Relaxed structures: Ga2STe2

In Ga2STe2, every Ga atom was replaced by Al or Sb. Each began in the structure of Ga2STe2, and the atoms and the lattice relaxed within its symmetry.

Ga2STe2 (Imm2), relaxed in r2SCAN (VASP):
{"group": "Imm2", "cell": {"a": 4.133, "b": 12.016, "c": 5.875}, "sites": [["Ga", "4d", 0, 0.1507, 0.9992], ["S", "2a", 0, 0, 0.2205], ["Te", "4d", 0, 0.3447, 0.2121]]}

Ga2STe2 (Imm2), relaxed in PBEsol (VASP):
{"group": "Imm2", "cell": {"a": 4.1, "b": 11.89, "c": 5.72}, "sites": [["Ga", "4d", 0, 0.15, 0.9993], ["S", "2a", 0, 0, 0.7651], ["Te", "4d", 0, 0.3493, 0.7967]]}

Ga2STe2 (Imm2), relaxed in LDA (GPAW):
{"group": "Imm2", "cell": {"a": 4.059, "b": 11.794, "c": 5.591}, "sites": [["Ga", "4d", 0, 0.1506, 0.0003], ["S", "2a", 0, 0, 0.2443], ["Te", "4d", 0, 0.3511, 0.199]]}

Ga2STe2 (Imm2), relaxed in OFR2 (VASP):
{"group": "Imm2", "cell": {"a": 4.096, "b": 11.91, "c": 5.758}, "sites": [["Ga", "4d", 0, 0.1502, 0.9998], ["S", "2a", 0, 0, 0.2301], ["Te", "4d", 0, 0.3471, 0.2066]]}

Al2STe2 (Imm2), relaxed in PBEsol (VASP):
{"group": "Imm2", "cell": {"a": 4.111, "b": 11.964, "c": 5.783}, "sites": [["Al", "4d", 0, 0.1486, 0.0005], ["S", "2a", 0, 0, 0.2258], ["Te", "4d", 0, 0.3459, 0.2081]]}

Al2STe2 (Imm2), relaxed in LDA (GPAW):
{"group": "Imm2", "cell": {"a": 4.071, "b": 11.854, "c": 5.649}, "sites": [["Al", "4d", 0, 0.1484, 0.999], ["S", "2a", 0, 0, 0.7668], ["Te", "4d", 0, 0.3474, 0.7961]]}

Al2STe2 (Imm2), relaxed in OFR2 (VASP):
{"group": "Imm2", "cell": {"a": 4.108, "b": 11.965, "c": 5.804}, "sites": [["Al", "4d", 0, 0.1487, 0.9996], ["S", "2a", 0, 0, 0.2225], ["Te", "4d", 0, 0.3443, 0.2106]]}

Sb2STe2 (Imm2), held on the lattice of Ga2STe2, relaxed in r2SCAN (VASP):
{"group": "Imm2", "cell": {"a": 4.137, "b": 12.017, "c": 5.87}, "sites": [["S", "2a", 0, 0, 0.6381], ["Sb", "4d", 0, 0.1236, 0.0002], ["Te", "4d", 0, 0.3543, 0.8592]]}

Sb2STe2 (Imm2), held on the lattice of Ga2STe2, relaxed in PBEsol (VASP):
{"group": "Imm2", "cell": {"a": 4.105, "b": 11.891, "c": 5.716}, "sites": [["S", "2a", 0, 0, 0.3837], ["Sb", "4d", 0, 0.1254, 0.0006], ["Te", "4d", 0, 0.363, 0.129]]}

Sb2STe2 (Imm2), held on the lattice of Ga2STe2, relaxed in OFR2 (VASP):
{"group": "Imm2", "cell": {"a": 4.101, "b": 11.913, "c": 5.759}, "sites": [["S", "2a", 0, 0, 0.3757], ["Sb", "4d", 0, 0.1247, 0.9997], ["Te", "4d", 0, 0.3593, 0.1339]]}
